Relaxed point defects in ScInSe2 (R-3m)

Each is one defect in a periodic cell, named by the atoms that it adds and removes. Nearby atoms may have rearranged, and its site needn't be the most stable one. Unless it was free, the lattice is the bulk crystal's, which may come from another functional.

Mg in place of one Sc atom (In23MgSc22Se46, charge -1), relaxed in r2SCAN+rVV10:
92
Lattice="9.7407 10.1229 0 11.6889 -2.2495 7.6089 11.6889 -4.4991 -7.6089" pbc="T T T"
Se 9.718 -3.364 -6.079
Se 13.652 -3.361 -6.072
Se 15.587 0.007 -6.078
Se 21.427 3.344 -6.079
Se 17.533 3.376 -6.086
In 11.683 -2.271 -3.883
In 19.499 4.51 -3.888
In 23.355 4.51 -3.881
In 7.799 -2.258 -3.829
In 15.567 -2.253 -3.824
In 19.487 -2.24 -3.802
In 9.734 1.119 -3.8
In 13.639 1.115 -3.799
In 17.54 1.123 -3.803
In 21.452 1.121 -3.837
In 15.593 4.512 -3.805
Se 15.585 -4.493 -1.539
Se 19.479 -4.489 -1.536
Se 5.848 -1.124 -1.516
Se 9.741 -1.124 -1.523
Se 13.639 -1.119 -1.526
Se 17.536 -1.118 -1.521
Se 21.419 -1.123 -1.501
Se 25.322 -1.119 -1.524
Se 7.789 2.245 -1.529
Se 11.688 2.245 -1.54
Se 15.589 2.243 -1.535
Se 19.481 2.248 -1.539
Se 23.375 2.248 -1.536
Se 27.268 2.247 -1.536
Se 9.742 5.616 -1.54
Se 13.644 5.617 -1.534
Se 17.532 5.623 -1.534
Se 21.429 5.625 -1.526
Sc 13.635 -3.372 -0.002
Sc 17.521 -3.371 0
Sc 21.433 -3.38 0.006
Sc 25.319 -3.381 0.007
Mg -0.001 0 0.001
Sc 3.886 -0.005 0.009
Sc 7.797 -0.008 0.009
Sc 11.69 -0.004 0.006
Sc 15.579 -0.004 0.005
Sc 19.479 0.009 0.007
Sc 23.372 0.011 0.003
Sc 27.27 -0.002 -0.004
Sc 5.847 3.376 0.004
Sc 9.745 3.363 -0.003
Sc 13.638 3.365 -0.007
Sc 17.539 3.379 -0.005
Sc 21.427 3.378 -0.007
Sc 25.32 3.382 -0.009
Sc 29.229 3.378 -0.008
Sc 15.596 6.745 -0.001
Sc 19.482 6.747 0.001
Sc 7.798 6.755 -0.007
Sc 11.685 6.755 -0.007
Se 11.688 -2.25 1.526
Se 15.585 -2.248 1.534
Se 19.473 -2.243 1.534
Se 23.376 -2.242 1.54
Se 5.849 1.127 1.536
Se 9.743 1.126 1.535
Se 13.636 1.126 1.539
Se 17.528 1.131 1.535
Se 21.429 1.13 1.54
Se 25.328 1.129 1.528
Se 7.795 4.494 1.524
Se 11.698 4.498 1.5
Se 15.582 4.493 1.521
Se 19.479 4.494 1.525
Se 23.377 4.498 1.522
Se 27.269 4.498 1.516
Se 13.639 7.863 1.536
Se 17.532 7.868 1.539
In 5.844 -1.125 3.805
In 17.525 -1.138 3.805
In 11.666 2.254 3.837
In 15.578 2.252 3.804
In 19.479 2.259 3.799
In 23.384 2.257 3.799
In 13.629 5.614 3.802
In 17.55 5.627 3.824
In 25.318 5.632 3.829
In 9.763 -1.135 3.879
In 13.62 -1.135 3.886
In 21.433 5.647 3.885
Se 11.689 0.029 6.078
Se 15.585 -0.002 6.087
Se 17.529 3.366 6.077
Se 19.465 6.736 6.073
Se 23.399 6.739 6.078
